Relaxed crystal structures

TiFeCo2 (P4/mmm), relaxed in r2SCAN:
{"group": "P4/mmm", "cell": {"a": 4.11, "c": 2.914}, "sites": [["Ti", "1a", 0, 0, 0], ["Fe", "1c", 0.5, 0.5, 0], ["Co", "2e", 0, 0.5, 0.5]]}

TiFeCo2 (P4/mmm), no spin, relaxed in r2SCAN:
{"group": "P4/mmm", "cell": {"a": 3.559, "c": 3.521}, "sites": [["Ti", "1a", 0, 0, 0], ["Fe", "1c", 0.5, 0.5, 0], ["Co", "2e", 0, 0.5, 0.5]]}

TiFeCo2 (P4/mmm), relaxed in r2SCAN:
{"group": "P4/mmm", "cell": {"a": 2.925, "c": 5.797}, "sites": [["Ti", "1a", 0, 0, 0], ["Fe", "1b", 0, 0, 0.5], ["Co", "2h", 0.5, 0.5, 0.2627]]}

TiFeCo2 (P4/mmm), relaxed in r2SCAN:
{"group": "P4/mmm", "cell": {"a": 2.922, "c": 11.612}, "sites": [["Ti", "2g", 0, 0, 0.1309], ["Fe", "2g", 0, 0, 0.3806], ["Co", "1c", 0.5, 0.5, 0], ["Co", "2h", 0.5, 0.5, 0.262], ["Co", "1d", 0.5, 0.5, 0.5]]}

HfFeCo2 (P4/mmm), relaxed in r2SCAN:
{"group": "P4/mmm", "cell": {"a": 3.026, "c": 5.995}, "sites": [["Hf", "1a", 0, 0, 0], ["Fe", "1b", 0, 0, 0.5], ["Co", "2h", 0.5, 0.5, 0.2766]]}

TaFeCo2 (P4/mmm), relaxed in r2SCAN:
{"group": "P4/mmm", "cell": {"a": 2.938, "c": 6.02}, "sites": [["Ta", "1a", 0, 0, 0], ["Fe", "1b", 0, 0, 0.5], ["Co", "2h", 0.5, 0.5, 0.2727]]}

ScFe4Co3 (P4/mmm), relaxed in r2SCAN:
{"group": "P4/mmm", "cell": {"a": 2.866, "c": 12.342}, "sites": [["Sc", "1a", 0, 0, 0], ["Fe", "2h", 0.5, 0.5, 0.1605], ["Co", "2g", 0, 0, 0.2728], ["Fe", "2h", 0.5, 0.5, 0.3861], ["Co", "1b", 0, 0, 0.5]]}

TiFe2Co2Ni (P4/nmm), relaxed in r2SCAN:
{"group": "P4/nmm", "origin": 2, "cell": {"a": 4.003, "c": 9.067}, "sites": [["Ti", "2a", 0.75, 0.25, 0], ["Fe", "4f", 0.75, 0.25, 0.3431], ["Co", "2c", 0.25, 0.25, 0.1872], ["Co", "2c", 0.25, 0.25, 0.5004], ["Ni", "2c", 0.25, 0.25, 0.8081]]}

Ti8Fe8Co15 (F-43m), relaxed in r2SCAN:
{"group": "F-43m", "cell": {"a": 11.592}, "sites": [["Ti", "16e", 0.1174, 0.1174, 0.1174], ["Ti", "16e", 0.625, 0.625, 0.625], ["Fe", "16e", 0.3733, 0.3733, 0.3733], ["Fe", "16e", 0.8748, 0.8748, 0.8748], ["Co", "4b", 0.5, 0.5, 0.5], ["Co", "4c", 0.25, 0.25, 0.25], ["Co", "4d", 0.75, 0.75, 0.75], ["Co", "24f", 0.2527, 0, 0], ["Co", "24g", 0.0012, 0.25, 0.25]]}

Fe16Co32Si15 (Im-3m), relaxed in r2SCAN:
{"group": "Im-3m", "cell": {"a": 11.16}, "sites": [["Si", "6b", 0, 0.5, 0.5], ["Si", "24h", 0, 0.2489, 0.2489], ["Fe", "12e", 0.2464, 0, 0], ["Fe", "8c", 0.25, 0.25, 0.25], ["Fe", "12d", 0.25, 0, 0.5], ["Co", "16f", 0.1249, 0.1249, 0.1249], ["Co", "48k", 0.1251, 0.1251, 0.3755]]}
